Relaxed structures from a DFT study of these cases:
- bulk wurtzite Al0.67Sc0.33N; ordered alloy with zigzag chains of the rarer cation, stress-free
- bulk AlB2-type ZrB2; stress-free
- a shorted capacitor of wurtzite Al0.67Sc0.33N (0001) between Zr-ended ZrB2(0001) electrodes; 8 cation planes thick, ordered alloy with zigzag chains of the rarer cation, AlB2-type ZrB2 strained to fit the film, abrupt single-domain model

They can include metastable forms, forms that only their symmetry keeps from distorting, and reference structures, such as a clean host or a free molecule. Many lattices were held, and may come from another functional. Learned potentials proposed many of the starting structures, and made any amorphous part.

An electrode's bulk crystal (ZrB2), relaxed in r2SCAN+rVV10 with the lattice free:
{"group": "P6/mmm", "cell": {"a": 3.165, "c": 3.546}, "sites": [["B", "2d", "1/3", "2/3", 0.5], ["Zr", "1a", 0, 0, 0]]}

A periodic stack of film and electrode (16 Al, 18 B, 24 N, 8 Sc and 12 Zr atoms), relaxed in r2SCAN+rVV10 with its third lattice vector free:
78
Lattice="5.6364 0 0 -2.8182 4.9051 0 -0.9231 -1.6415 32.6532" pbc="T T T"
N 2.921 1.781 1.723
N 0.103 3.12 1.724
N -0.117 -0.002 2.092
Sc 1.982 -0.002 2.382
Al -0.946 1.697 2.413
Al 1.873 3.204 2.413
N -1.047 1.81 4.272
N 1.771 3.094 4.273
N 2.042 -0.001 4.487
Sc -0.078 -0.001 4.788
Al 2.828 1.687 4.933
Al 0.01 3.217 4.934
N 2.902 1.788 6.793
N 0.084 3.118 6.794
N -0.162 0 6.923
Sc 1.925 0 7.321
Al -0.955 1.672 7.415
Al 1.863 3.235 7.415
N -1.024 1.773 9.287
N 1.794 3.135 9.287
N 2.014 0.001 9.44
Sc -0.059 0.001 9.869
Al 2.825 1.675 9.903
Al 0.007 3.232 9.903
N 2.898 1.771 11.775
N 0.079 3.137 11.775
N -0.136 0.002 11.999
Sc 1.953 0.002 12.397
Al -0.96 1.694 12.409
Al 1.859 3.214 12.409
N -1.05 1.804 14.271
N 1.769 3.101 14.271
N 2.028 -0.001 14.543
Sc -0.111 0 14.817
Al 2.833 1.707 14.939
Al 0.016 3.196 14.939
N 2.923 1.804 16.813
N 0.105 3.096 16.814
N -0.161 -0.002 16.888
Sc 1.924 -0.002 17.153
Al -0.935 1.647 17.451
Al 1.886 3.254 17.451
Zr -0.017 -0.007 19.776
Zr 2.835 1.645 19.813
Zr 0.017 3.249 19.81
B 1.884 -0.006 21.475
B 3.766 -0.009 21.483
B -0.93 1.627 21.495
B 0.944 1.625 21.482
B -1.874 3.264 21.483
B 1.887 3.266 21.494
Zr 0.009 -0.007 23.256
Zr 2.824 1.627 23.254
Zr 0.005 3.263 23.254
B 1.887 -0.009 24.993
B 3.763 -0.008 25.003
B -0.931 1.626 24.992
B 0.943 1.628 25.003
B -1.874 3.263 25.003
B 1.886 3.261 24.991
Zr 0.006 -0.01 26.752
Zr 2.824 1.632 26.754
Zr 0.005 3.263 26.751
B 1.889 -0.008 28.476
B 3.759 -0.006 28.489
B -0.929 1.621 28.476
B 0.943 1.629 28.489
B -1.876 3.265 28.503
B 1.884 3.258 28.465
Zr -0.002 -0.007 30.168
Zr 2.817 1.624 30.168
Zr 0.016 3.264 30.175
N 3.715 0.101 31.811
N 0.896 1.511 31.814
N -1.72 3.258 31.984
Al 1.916 0.025 32.509
Al -0.903 1.589 32.51
Sc 1.85 3.259 32.606
